Relaxed structures from a DFT study of an O vacancy holding one H in amorphous In-Ga-Zn oxide (In:Ga:Zn = 1:4:1)

They can include metastable forms and reference structures, such as a clean host or a free molecule. Learned potentials proposed many of the starting structures, and made any amorphous part.

A periodic cell (Ga48HIn12O101Zn12, charge +1), relaxed in r2SCAN:
174
Lattice="13.0809 0 0 0 13.0809 0 0 0 13.0809" pbc="T T T"
O 5.474 1.371 0.008
O 4.515 8.327 0.03
Ga 1.362 10.917 0.16
O 2.074 12.622 0.298
O 9.027 1.898 0.609
O 9.4 8.442 0.61
O 1.527 7.13 0.76
O 0.165 1.819 1.048
O 3.404 3.647 0.955
Ga 4.949 4.653 1.059
O 4.643 11.235 1.165
O 9.327 5.145 1.334
O 7.944 12.774 1.251
O 6.507 3.839 1.43
O 11.961 8.46 1.388
Zn 6.53 11.446 1.405
In 6.811 1.722 1.494
O 12.534 5.74 1.544
Ga 11.314 12.089 1.482
O 0.012 11.768 1.598
Ga 1.181 0.32 1.708
Ga 5.022 7.929 1.719
O 1.927 10.017 1.72
O 6.827 8.273 1.831
O 4.597 6.159 2.115
Ga 10.324 8.997 2.125
Ga 10.959 5.066 2.2
Ga 0.378 7.36 2.194
Ga 9.788 1.931 2.32
O 2.865 1.138 2.366
O 10.366 10.793 2.38
O 10.606 0.349 2.515
Ga 2.75 2.967 2.494
O 11.144 3.198 2.467
Ga 3.552 10.558 2.468
Zn 7.876 4.439 2.585
Ga 12.778 2.435 2.828
Zn 8.972 12.097 2.838
O 5.75 0.834 3.036
Zn 0.442 10.268 2.999
O 8.236 2.405 3.132
O 1.116 3.55 3.108
O 4.288 8.942 3.101
O 7.261 10.815 3.349
O 0.334 0.793 3.371
Ga 7.48 8.958 3.373
O 9.252 8.456 3.514
Ga 4.083 0.314 3.604
Ga 3.546 5.797 3.601
O 1.802 6.371 3.568
O 3.822 3.914 3.726
O 0.204 8.416 3.702
O 3.44 11.725 3.846
O 10.779 5.665 3.948
O 7.871 5.434 4.169
Zn 9.219 6.785 4.449
Zn 7.066 1.284 4.459
Zn 0.863 4.701 4.588
O 8.58 12.824 4.619
O 13.037 11.176 4.651
Ga 13.042 12.988 4.914
O 4.482 6.488 5.019
O 6.692 8.533 4.992
Ga 1.142 7.59 5.094
Ga 7.244 11.549 5.071
O 3.897 1.327 5.209
Ga 4.562 3.04 5.242
O 6.407 2.983 5.234
O 12.344 3.463 5.171
In 4.538 8.602 5.158
O 11.518 0.74 5.516
Ga 10.967 4.635 5.465
O 6.042 12.816 5.499
Ga 7.541 4.386 5.607
Ga 9.742 0.591 5.846
O 2.554 8.568 5.802
O 0.924 5.968 5.966
H 8.947 1.885 6.135
O 1.04 0.59 6.283
O 9.318 4.113 6.301
O 9.07 7.461 6.307
Ga 0.172 10.332 6.255
O 3.757 4.119 6.525
Ga 7.697 8.7 6.55
O 7.869 10.568 6.51
Ga 4.82 0.401 6.66
Ga 4.705 5.691 6.65
O 0.126 8.547 6.699
In 12.86 2.191 6.804
O 6.533 5.337 6.836
O 11.493 5.712 6.875
O 4.865 9.702 6.922
O 1.631 11.108 7.033
Ga 3.377 10.627 7.401
O 9.697 12.615 7.387
O 11.968 10.786 7.517
Ga 10.205 6.789 7.605
O 3.696 12.425 7.596
O 4.976 1.935 7.684
O 0.903 3.72 7.693
Ga 0.296 5.486 7.662
Zn 1.939 8.279 7.694
Ga 1.842 12.857 7.807
Ga 8.181 11.756 7.963
O 4.385 6.745 8.077
O 12.053 0.942 8.232
In 2.994 3.101 8.203
Ga 9.35 3.796 8.176
O 7.039 8.196 8.192
Ga 11.33 12.313 8.188
O 6.86 12.947 8.256
Zn 12.156 9.073 8.435
Ga 6.56 1.624 8.618
O 7.77 3.046 8.638
In 7.201 6.19 8.589
O 1.712 6.581 8.586
O 9.234 5.621 8.722
O 10.462 8.218 8.721
O 2.023 1.388 8.774
In 5.048 8.716 8.913
O 2.927 9.558 8.908
O 10.747 3.387 9.299
O 12.452 5.978 9.266
O 8.702 10.668 9.336
Ga 3.311 6.207 9.646
O 1.55 12.138 9.701
O 3.364 4.344 9.822
O 0.445 8.891 9.779
Ga 9.456 9.069 9.991
O 11.187 12.32 10.019
In 11.332 1.438 10.089
Ga 0.599 7.062 10.208
O 6.523 5.344 10.254
O 5.467 10.137 10.31
Ga 1.574 10.332 10.312
O 6.11 1.933 10.385
Ga 1.702 0.773 10.515
In 11.079 5.122 10.547
O 4.585 7.359 10.52
Zn 7.108 3.552 10.563
In 7.308 10.727 10.914
O 0.06 1.484 11.139
O 8.074 8.697 11.114
O 2.126 6.599 11.173
O 10.824 9.56 11.173
O 9.707 1.338 11.327
Ga 11.511 11.261 11.446
Ga 5.963 0.516 11.524
O 7.608 12.694 11.54
Ga 5.711 6.371 11.555
O 4.609 12.385 11.583
O 2.8 1.694 11.654
O 9.953 6.428 11.696
O 8.505 4.091 11.793
O 12.58 6.668 11.774
O 0.162 10.86 11.834
In 3.134 3.726 11.854
O 2.511 9.925 11.924
O 11.433 3.596 12.166
Ga 9.734 2.874 12.308
In 4.612 10.367 12.251
O 1.092 4.16 12.386
O 4.704 5.075 12.367
Ga 13.075 2.691 12.524
Zn 2.748 7.903 12.487
In 11.132 7.992 12.538
Ga 8.982 0.112 12.689
Ga 8.647 5.676 12.744
O 7.102 6.709 12.766
O 10.578 12.148 12.846
O 6.839 10.199 12.939
Zn 3.726 0.436 12.989
Ga 0.58 5.796 13.012
Ga 7.664 8.531 13.063

A periodic cell (Ga48HIn12O101Zn12, charge +1), relaxed in HSE06:
174
Lattice="13.0809 0 0 0 13.0809 0 0 0 13.0809" pbc="T T T"
O 5.498 1.344 0.004
O 4.492 8.331 0.042
Ga 1.374 10.937 0.156
O 2.095 12.631 0.313
O 9.034 1.886 0.603
O 9.391 8.438 0.601
O 1.503 7.126 0.773
O 0.176 1.815 1.026
O 3.393 3.639 0.962
Ga 4.934 4.645 1.069
O 4.656 11.211 1.152
O 7.947 12.769 1.246
O 9.32 5.146 1.353
O 11.932 8.442 1.378
Zn 6.542 11.429 1.387
In 6.804 1.717 1.498
O 6.481 3.826 1.456
Ga 11.324 12.085 1.476
O 12.513 5.736 1.552
O 0.02 11.776 1.587
Ga 1.194 0.324 1.712
Ga 5.013 7.924 1.72
O 1.935 10.038 1.714
O 6.815 8.265 1.825
O 4.583 6.154 2.119
Ga 10.306 8.996 2.115
Ga 10.946 5.055 2.22
Ga 0.333 7.367 2.18
Ga 9.786 1.921 2.31
O 2.85 1.149 2.401
O 10.374 10.787 2.364
O 10.605 0.343 2.496
Ga 2.739 2.973 2.507
O 11.142 3.187 2.47
Ga 3.567 10.559 2.459
Zn 7.864 4.429 2.599
Ga 12.78 2.428 2.788
Zn 8.979 12.088 2.83
O 5.746 0.85 3.04
Zn 0.462 10.277 3.004
O 8.235 2.393 3.115
O 1.1 3.543 3.111
O 4.291 8.943 3.103
O 7.267 10.804 3.348
O 0.318 0.794 3.356
Ga 7.466 8.95 3.367
O 9.236 8.446 3.495
Ga 4.086 0.322 3.61
Ga 3.547 5.793 3.614
O 1.805 6.348 3.593
O 3.809 3.912 3.741
O 0.215 8.412 3.688
O 3.462 11.728 3.827
O 10.773 5.65 3.967
O 7.877 5.421 4.187
Zn 7.07 1.289 4.46
Zn 9.217 6.787 4.456
Zn 0.84 4.702 4.595
O 8.589 12.811 4.61
O 13.054 11.192 4.65
Ga 13.032 13.002 4.906
O 4.486 6.486 5.028
O 6.679 8.535 4.987
Ga 1.145 7.579 5.08
Ga 7.251 11.549 5.061
O 3.912 1.324 5.22
Ga 4.565 3.037 5.249
O 6.406 2.99 5.238
O 12.336 3.48 5.222
In 4.53 8.595 5.153
O 11.514 0.742 5.508
Ga 10.961 4.644 5.498
O 6.058 12.818 5.5
Ga 7.539 4.386 5.627
Ga 9.744 0.576 5.838
O 2.555 8.546 5.786
O 0.885 5.98 5.974
H 8.934 1.87 6.123
O 1.02 0.592 6.29
O 9.315 4.107 6.322
O 9.066 7.487 6.308
Ga 0.202 10.356 6.252
O 3.769 4.112 6.538
Ga 7.674 8.703 6.547
O 7.851 10.566 6.507
Ga 4.849 0.407 6.667
Ga 4.702 5.691 6.658
O 0.138 8.577 6.692
In 12.871 2.199 6.813
O 6.525 5.333 6.85
O 11.473 5.728 6.904
O 4.854 9.676 6.923
O 1.675 11.123 7
Ga 3.402 10.636 7.417
O 9.703 12.586 7.366
O 12.02 10.828 7.525
Ga 10.185 6.813 7.612
O 3.723 12.43 7.597
O 4.989 1.936 7.694
O 0.907 3.728 7.7
Ga 0.291 5.491 7.674
Zn 1.95 8.276 7.677
Ga 1.872 12.861 7.786
Ga 8.182 11.752 7.953
O 4.358 6.742 8.076
O 11.989 0.991 8.217
In 2.992 3.118 8.211
Ga 9.347 3.821 8.198
O 7.009 8.179 8.178
Ga 11.333 12.336 8.181
O 6.877 12.955 8.241
Zn 12.17 9.089 8.409
Ga 6.571 1.623 8.622
O 7.784 3.037 8.646
In 7.186 6.19 8.594
O 1.7 6.594 8.592
O 2.032 1.397 8.748
O 9.206 5.646 8.71
O 10.473 8.24 8.719
In 5.035 8.7 8.915
O 2.927 9.563 8.903
O 10.723 3.412 9.343
O 12.463 5.967 9.291
O 8.69 10.671 9.334
Ga 3.294 6.21 9.652
O 1.563 12.151 9.682
O 3.34 4.348 9.834
O 0.44 8.907 9.783
Ga 9.479 9.097 9.99
O 11.21 12.333 10.012
In 11.324 1.451 10.088
O 6.52 5.328 10.245
Ga 0.596 7.081 10.21
O 5.471 10.101 10.319
Ga 1.572 10.346 10.31
O 6.141 1.909 10.39
Ga 1.697 0.791 10.483
O 4.597 7.332 10.513
Zn 7.121 3.542 10.562
In 11.111 5.12 10.576
In 7.302 10.706 10.908
O 0.062 1.511 11.108
O 8.105 8.704 11.108
O 2.119 6.622 11.172
O 10.836 9.571 11.186
O 9.717 1.332 11.329
Ga 11.525 11.275 11.44
Ga 5.994 0.495 11.524
Ga 5.708 6.337 11.549
O 7.627 12.662 11.543
O 2.797 1.703 11.626
O 4.641 12.365 11.573
O 9.966 6.399 11.717
O 8.491 4.075 11.827
O 12.577 6.681 11.784
O 0.179 10.895 11.824
In 3.122 3.727 11.862
O 2.511 9.941 11.919
O 11.432 3.587 12.173
In 4.612 10.354 12.248
Ga 9.732 2.865 12.304
O 1.088 4.168 12.394
O 4.701 5.054 12.376
Ga 13.078 2.693 12.51
Zn 2.724 7.915 12.506
In 11.112 7.989 12.531
Ga 8.99 0.102 12.692
O 7.107 6.703 12.743
Ga 8.647 5.663 12.757
O 10.591 12.149 12.842
Zn 3.736 0.431 12.936
O 6.835 10.178 12.924
Ga 0.561 5.798 13.021
Ga 7.662 8.519 13.049

A periodic cell (Ga48HIn12O101Zn12, charge +1), relaxed in r2SCAN:
174
Lattice="13.0809 0 0 0 13.0809 0 0 0 13.0809" pbc="T T T"
Zn 3.657 0.5 0.037
O 4.488 8.405 0.113
Ga 7.606 8.56 0.061
Ga 1.299 10.903 0.163
O 1.961 12.626 0.167
O 9.099 1.895 0.574
O 9.344 8.503 0.649
O 1.372 7.153 0.686
O 3.537 3.638 0.969
O 0.066 1.789 1.053
Ga 4.968 4.784 1.126
O 7.959 12.804 1.242
In 6.869 1.879 1.326
O 11.891 8.53 1.333
O 4.603 11.283 1.251
O 12.376 5.835 1.398
Zn 6.497 11.579 1.438
O 9.189 5.189 1.518
Ga 1.122 0.338 1.626
O 6.518 4.011 1.578
O 13.07 11.752 1.625
Ga 11.279 12.058 1.565
O 1.899 9.96 1.68
Ga 4.998 8.004 1.811
O 6.798 8.366 1.932
O 2.934 1.162 2.064
Ga 0.217 7.417 2.112
Ga 10.899 5.051 2.161
O 4.52 6.242 2.203
Ga 10.264 9.005 2.179
Ga 9.793 1.957 2.308
O 11.169 3.191 2.318
Ga 2.752 2.99 2.46
Ga 3.471 10.564 2.5
O 10.346 10.788 2.518
O 10.554 0.341 2.581
O 5.719 0.786 2.722
Ga 12.787 2.456 2.95
O 1.107 3.646 2.87
Zn 7.801 4.4 2.928
Zn 8.953 12.183 2.944
O 8.149 2.337 3.019
Zn 0.454 10.249 3.008
O 4.255 9.012 3.193
Ga 4.068 0.323 3.42
O 0.498 0.81 3.358
Ga 7.529 8.995 3.486
O 7.436 10.884 3.489
O 9.252 8.315 3.562
Ga 3.496 5.783 3.694
O 1.751 6.344 3.687
O 0.115 8.389 3.665
O 3.196 11.848 3.731
O 3.705 3.911 3.807
O 10.898 5.582 3.926
Zn 6.914 1.294 4.286
Zn 0.724 4.728 4.451
H 9.705 2.995 4.554
O 8.085 5.141 4.649
Zn 9.364 6.654 4.618
O 0.225 11.126 4.691
O 12.467 3.237 4.842
O 8.57 0.016 4.869
Ga 0.295 12.945 4.906
O 3.801 1.29 5.014
O 6.217 3.019 4.996
Ga 10.743 4.044 5.027
O 4.463 6.491 5.091
Ga 1.004 7.564 5.11
O 6.689 8.551 5.079
In 4.511 8.612 5.24
Ga 7.305 11.647 5.209
O 5.859 12.727 5.223
Ga 4.408 2.99 5.373
O 11.71 0.361 5.508
O 2.483 8.495 5.792
O 0.444 5.942 5.92
Ga 9.98 0.617 5.975
Ga 7.252 4.179 5.963
O 1.202 0.751 6.275
Ga 0.155 10.302 6.316
O 9.119 7.403 6.417
Ga 4.708 0.345 6.47
O 3.536 4.159 6.589
Ga 7.751 8.652 6.624
O 7.926 10.556 6.568
In 12.631 2.066 6.717
O 10.489 4.883 6.685
O 0.115 8.504 6.713
O 10.467 2.222 6.836
Ga 4.489 5.745 6.759
O 4.744 9.772 6.981
O 6.253 5.309 7.062
O 1.478 11.182 7.236
O 5.049 1.982 7.279
O 7.906 3.12 7.439
O 11.796 10.632 7.432
Ga 3.252 10.7 7.51
O 9.796 12.688 7.534
O 3.62 12.494 7.574
O 0.629 3.655 7.722
Ga 0.179 5.437 7.655
Ga 10.201 6.539 7.715
Zn 2.011 8.148 7.693
O 6.974 13.051 7.844
Ga 9.716 3.587 7.893
Ga 1.72 12.992 7.901
O 3.917 6.929 8.023
Ga 8.261 11.792 7.987
Ga 6.691 1.764 8.141
O 6.931 8.087 8.198
Ga 11.443 12.187 8.224
O 12.516 0.629 8.327
In 2.666 3.251 8.258
Zn 11.991 8.922 8.362
In 7.214 6.087 8.735
O 11.865 6.085 8.715
O 1.414 6.473 8.688
O 10.261 8.168 8.73
O 9.17 5.421 8.848
O 2.162 1.43 8.935
In 5.035 8.825 8.951
O 2.858 9.539 8.962
O 10.718 3.28 9.444
O 8.602 10.666 9.373
Ga 3.286 6.287 9.73
O 0.326 8.976 9.728
O 1.632 12.178 9.833
O 6.46 1.932 9.944
O 3.262 4.428 9.879
In 11.466 1.341 10.03
Ga 9.348 9.052 10.011
O 11.203 12.23 10.047
Ga 0.589 7.23 10.216
Ga 1.528 10.355 10.331
O 6.476 5.181 10.369
O 4.752 7.33 10.422
O 5.378 10.31 10.355
In 10.864 5.139 10.46
Ga 1.766 0.791 10.658
In 7.274 10.756 10.995
Zn 6.811 3.442 11.136
O 2.164 6.875 11.135
O 0.124 1.546 11.179
O 7.962 8.702 11.156
O 10.729 9.516 11.194
Ga 6.153 0.694 11.316
O 9.89 1.278 11.356
O 12.505 6.567 11.522
Ga 11.462 11.191 11.496
O 7.705 12.732 11.471
Ga 5.763 6.381 11.587
O 2.919 1.736 11.744
O 9.893 6.395 11.816
In 3.146 3.779 11.933
O 8.527 4.08 11.864
O 2.521 9.993 11.937
O 0.104 10.733 11.858
O 4.881 12.638 11.961
Ga 9.809 2.856 12.248
O 11.444 3.709 12.21
In 4.593 10.471 12.336
O 1.103 4.185 12.42
O 4.639 5.221 12.439
O 6.125 2.121 12.508
In 11.046 7.965 12.545
Ga 13.018 2.735 12.577
Zn 2.707 8.012 12.627
Ga 9.039 0.116 12.699
Ga 8.598 5.621 12.897
Ga 0.44 5.791 12.942
O 7.08 6.72 12.854
O 10.567 12.069 12.915
O 6.785 10.242 13.001

A periodic cell (Ga48HIn12O101Zn12, charge +1), relaxed in HSE06:
174
Lattice="13.0809 0 0 0 13.0809 0 0 0 13.0809" pbc="T T T"
Ga 7.604 8.543 0.047
O 4.465 8.402 0.132
Ga 1.309 10.935 0.167
O 1.983 12.644 0.205
O 9.105 1.881 0.575
O 9.334 8.494 0.643
O 1.346 7.151 0.695
O 3.499 3.653 0.988
O 0.079 1.806 1.052
Ga 4.95 4.768 1.141
O 4.622 11.265 1.221
O 7.963 12.794 1.237
In 6.864 1.868 1.333
O 11.863 8.53 1.313
O 12.349 5.842 1.398
Zn 6.516 11.548 1.419
O 9.182 5.181 1.52
Ga 1.139 0.368 1.645
O 6.492 3.987 1.59
O 0.004 11.767 1.622
Ga 11.296 12.063 1.562
O 1.913 9.977 1.669
Ga 4.994 7.989 1.817
O 6.791 8.348 1.926
O 2.906 1.188 2.125
Ga 0.166 7.44 2.084
Ga 10.884 5.045 2.172
O 4.523 6.227 2.221
Ga 10.245 9.01 2.168
Ga 9.793 1.949 2.305
O 11.164 3.188 2.324
Ga 2.74 3.003 2.493
Ga 3.496 10.565 2.479
O 10.359 10.786 2.498
O 10.558 0.338 2.569
O 5.709 0.798 2.722
O 1.096 3.654 2.894
Zn 7.789 4.384 2.932
Zn 8.968 12.175 2.932
O 8.15 2.324 3.008
Ga 12.782 2.47 2.957
Zn 0.487 10.262 3.014
O 4.266 9.014 3.193
Ga 4.061 0.335 3.425
O 0.463 0.819 3.361
O 9.246 8.308 3.546
Ga 7.523 8.976 3.478
O 7.455 10.861 3.476
O 0.147 8.383 3.645
Ga 3.521 5.761 3.728
O 3.225 11.842 3.708
O 3.704 3.894 3.846
O 1.786 6.316 3.751
O 10.886 5.577 3.929
Zn 6.907 1.289 4.281
H 9.686 3.014 4.535
Zn 0.715 4.735 4.48
O 8.065 5.148 4.65
Zn 9.358 6.653 4.626
O 0.233 11.141 4.69
O 8.587 0.001 4.856
O 12.455 3.242 4.86
Ga 0.28 12.956 4.907
O 3.829 1.263 5.044
O 6.22 3.019 5
Ga 10.734 4.045 5.038
O 4.479 6.484 5.119
Ga 1.022 7.558 5.101
O 6.683 8.551 5.072
In 4.51 8.599 5.232
Ga 7.334 11.63 5.186
O 5.894 12.706 5.216
Ga 4.422 2.961 5.416
O 11.707 0.365 5.521
O 2.495 8.48 5.793
O 0.404 5.97 5.934
Ga 9.977 0.614 5.971
Ga 7.247 4.18 5.964
O 1.178 0.75 6.287
Ga 0.196 10.326 6.316
O 9.117 7.421 6.419
Ga 4.78 0.327 6.479
O 3.548 4.137 6.629
Ga 7.732 8.644 6.623
O 7.923 10.545 6.561
In 12.613 2.069 6.722
O 10.456 4.893 6.686
O 0.134 8.534 6.708
O 10.447 2.235 6.805
Ga 4.486 5.732 6.779
O 4.756 9.728 6.986
O 6.248 5.295 7.074
O 1.552 11.195 7.188
O 5.103 1.969 7.26
O 7.907 3.131 7.445
Ga 3.297 10.69 7.518
O 11.867 10.685 7.45
O 9.793 12.671 7.516
O 3.684 12.481 7.581
O 0.592 3.683 7.719
Ga 0.146 5.468 7.664
Ga 10.181 6.556 7.723
Zn 2.01 8.151 7.693
O 6.984 13.049 7.838
Ga 9.71 3.59 7.882
Ga 1.813 12.993 7.859
O 3.894 6.905 8.042
Ga 8.261 11.783 7.972
Ga 6.718 1.762 8.145
O 6.914 8.057 8.189
Ga 11.444 12.225 8.228
O 12.442 0.701 8.343
In 2.594 3.309 8.28
Zn 12.011 8.956 8.345
In 7.199 6.07 8.739
O 11.827 6.076 8.723
O 1.379 6.491 8.705
O 10.283 8.199 8.716
O 2.17 1.451 8.891
O 9.152 5.452 8.855
In 5.033 8.792 8.954
O 2.869 9.544 8.962
O 10.676 3.289 9.448
O 8.593 10.666 9.363
O 0.334 9.004 9.737
Ga 3.27 6.293 9.751
O 1.644 12.202 9.795
O 6.494 1.904 9.947
O 3.211 4.439 9.907
In 11.436 1.362 10.048
Ga 9.378 9.08 10.001
O 11.204 12.244 10.05
Ga 0.59 7.265 10.237
Ga 1.538 10.384 10.329
In 10.841 5.138 10.447
O 6.467 5.152 10.36
O 4.761 7.3 10.423
O 5.394 10.256 10.361
Ga 1.739 0.826 10.6
In 7.277 10.729 10.986
Zn 6.809 3.415 11.14
O 2.162 6.909 11.141
O 0.113 1.569 11.161
O 8.007 8.708 11.151
O 10.749 9.529 11.201
Ga 6.188 0.664 11.307
O 9.867 1.278 11.356
O 12.502 6.595 11.529
Ga 11.477 11.207 11.493
O 7.72 12.69 11.481
Ga 5.758 6.337 11.582
O 2.899 1.749 11.702
O 9.904 6.369 11.829
O 0.129 10.791 11.847
O 8.51 4.07 11.886
O 2.525 10.019 11.934
O 4.896 12.603 11.897
In 3.115 3.781 11.957
O 11.431 3.692 12.191
Ga 9.794 2.851 12.253
In 4.603 10.443 12.325
O 1.082 4.197 12.424
O 4.645 5.18 12.445
O 6.138 2.071 12.514
In 11.017 7.965 12.532
Ga 13.009 2.739 12.575
Ga 9.044 0.105 12.705
Zn 2.678 8.037 12.653
O 7.084 6.713 12.826
Ga 8.597 5.611 12.902
Ga 0.413 5.798 12.946
O 10.585 12.079 12.915
Zn 3.655 0.469 13.007
O 6.783 10.213 12.982

A periodic cell (Ga48HIn12O101Zn12, charge +1), relaxed in r2SCAN:
174
Lattice="13.0809 0 0 0 13.0809 0 0 0 13.0809" pbc="T T T"
Ga 0.508 5.76 0.012
Ga 7.616 8.546 0.002
O 4.434 8.414 0.061
Ga 1.277 10.901 0.166
O 1.922 12.627 0.199
O 9.349 8.499 0.629
O 9.089 1.886 0.704
O 1.463 7.133 0.765
O 3.568 3.669 0.941
O 0.028 1.793 1.118
Ga 5.074 4.724 1.07
O 4.542 11.274 1.183
O 7.906 12.767 1.192
In 6.909 1.84 1.371
O 11.911 8.443 1.404
Zn 6.427 11.539 1.376
O 9.251 5.193 1.565
O 12.483 5.758 1.577
Ga 11.261 12.002 1.583
Ga 1.1 0.35 1.66
O 6.563 3.938 1.684
Ga 4.975 7.983 1.727
O 1.849 9.958 1.689
O 13.052 11.764 1.677
O 6.782 8.286 1.845
O 2.924 1.17 2.058
O 4.577 6.201 2.108
Ga 10.95 5.006 2.248
Ga 0.343 7.371 2.228
Ga 10.277 8.922 2.183
Ga 9.826 1.866 2.404
Ga 2.788 2.997 2.424
Ga 3.448 10.539 2.454
O 10.32 10.712 2.513
O 11.133 3.149 2.568
O 10.519 0.225 2.654
O 5.704 0.737 2.705
O 1.159 3.685 2.83
Zn 8.858 12.035 2.791
Ga 12.839 2.52 3.029
Zn 7.906 4.312 2.975
O 4.256 8.989 3.128
Zn 0.429 10.277 3.054
O 8.222 2.259 3.19
Ga 4.032 0.311 3.396
O 0.531 0.856 3.413
Ga 7.477 8.901 3.401
O 7.295 10.775 3.366
O 1.786 6.45 3.539
O 9.202 8.255 3.528
Ga 3.518 5.807 3.582
O 0.139 8.434 3.732
O 3.195 11.815 3.707
O 3.659 3.932 3.821
O 10.889 5.598 4
Zn 6.843 1.252 4.283
Zn 1.031 4.731 4.488
Zn 9.309 6.63 4.593
O 8.32 4.921 4.733
O 0.061 11.196 4.734
O 8.523 12.826 4.689
O 6.172 3 4.923
O 12.657 3.385 4.894
Ga 0.269 13.003 4.948
O 3.779 1.261 5.006
O 4.381 6.518 5.034
O 6.649 8.505 5.012
Ga 1.095 7.61 5.121
Ga 7.174 11.49 5.092
In 4.496 8.626 5.192
O 5.859 12.71 5.202
O 11.648 0.645 5.398
Ga 4.387 2.967 5.389
Ga 11.185 4.465 5.421
Ga 10.021 0.05 5.619
O 2.501 8.658 5.789
Ga 7.255 4.064 5.949
O 1.002 5.954 5.964
Ga 0.189 10.311 6.34
O 1.094 0.766 6.361
O 9.045 7.414 6.359
Ga 4.723 0.331 6.461
O 7.855 10.509 6.495
O 10.584 3.143 6.583
O 3.533 4.133 6.597
Ga 7.668 8.621 6.58
Ga 4.457 5.739 6.689
O 11.517 5.795 6.704
O 0.137 8.514 6.733
In 12.577 2.198 6.78
O 6.242 5.315 6.882
O 4.821 9.767 6.949
O 1.565 11.204 7.143
O 5.056 1.959 7.241
O 9.788 12.528 7.31
O 7.8 3.053 7.43
Ga 3.314 10.672 7.471
O 11.897 10.685 7.539
Ga 0.15 5.583 7.623
Ga 10.192 6.647 7.633
O 3.672 12.48 7.596
Zn 2.05 8.171 7.687
O 0.578 3.763 7.755
Ga 8.201 11.747 7.909
Ga 1.81 12.974 7.89
O 6.925 13.004 7.873
O 4.057 6.933 8.001
Ga 6.662 1.726 8.172
Ga 9.599 3.299 8.186
O 6.968 8.039 8.19
O 12.227 0.78 8.293
In 2.563 3.321 8.266
Ga 11.376 12.225 8.279
O 9.208 5.272 8.413
Zn 12.07 8.933 8.422
In 7.263 5.988 8.543
O 1.582 6.524 8.627
H 9.477 1.737 8.729
O 10.324 8.141 8.716
O 2.091 1.456 8.909
In 5.064 8.754 8.931
O 2.891 9.56 8.94
O 12.252 6.191 9.204
O 8.615 10.639 9.295
O 10.887 3.47 9.62
Ga 3.261 6.289 9.688
O 0.37 8.934 9.785
O 1.56 12.189 9.785
O 3.282 4.42 9.875
O 6.39 1.936 9.967
Ga 9.37 9.038 9.979
In 11.314 1.431 10.059
O 11.092 12.282 10.078
Ga 0.537 7.113 10.197
O 6.616 5.172 10.25
Ga 1.522 10.346 10.307
O 5.393 10.271 10.305
O 4.718 7.3 10.458
Ga 1.666 0.821 10.625
In 11.158 5.176 10.702
In 7.281 10.749 10.94
O 2.129 6.777 11.142
O 7.981 8.71 11.117
O 0.033 1.547 11.195
Zn 6.764 3.448 11.179
O 10.739 9.518 11.164
Ga 6.158 0.676 11.319
O 7.718 12.713 11.434
O 9.857 1.333 11.495
Ga 5.843 6.314 11.473
Ga 11.432 11.21 11.493
O 2.846 1.722 11.729
O 9.908 6.409 11.816
O 12.563 6.627 11.783
In 3.148 3.766 11.91
O 2.49 10.005 11.918
O 0.072 10.775 11.867
O 4.87 12.604 11.905
O 8.453 4.064 12.006
O 4.883 4.992 12.33
In 4.58 10.435 12.27
Ga 9.779 2.902 12.398
O 1.104 4.159 12.45
O 11.431 3.728 12.453
O 6.153 2.062 12.553
Ga 13.012 2.712 12.626
Zn 2.661 7.992 12.559
In 11.087 7.994 12.566
Ga 9.018 0.107 12.701
O 7.098 6.708 12.797
Ga 8.64 5.648 12.932
O 10.534 12.044 12.941
Zn 3.622 0.444 13.043
O 6.77 10.219 12.952
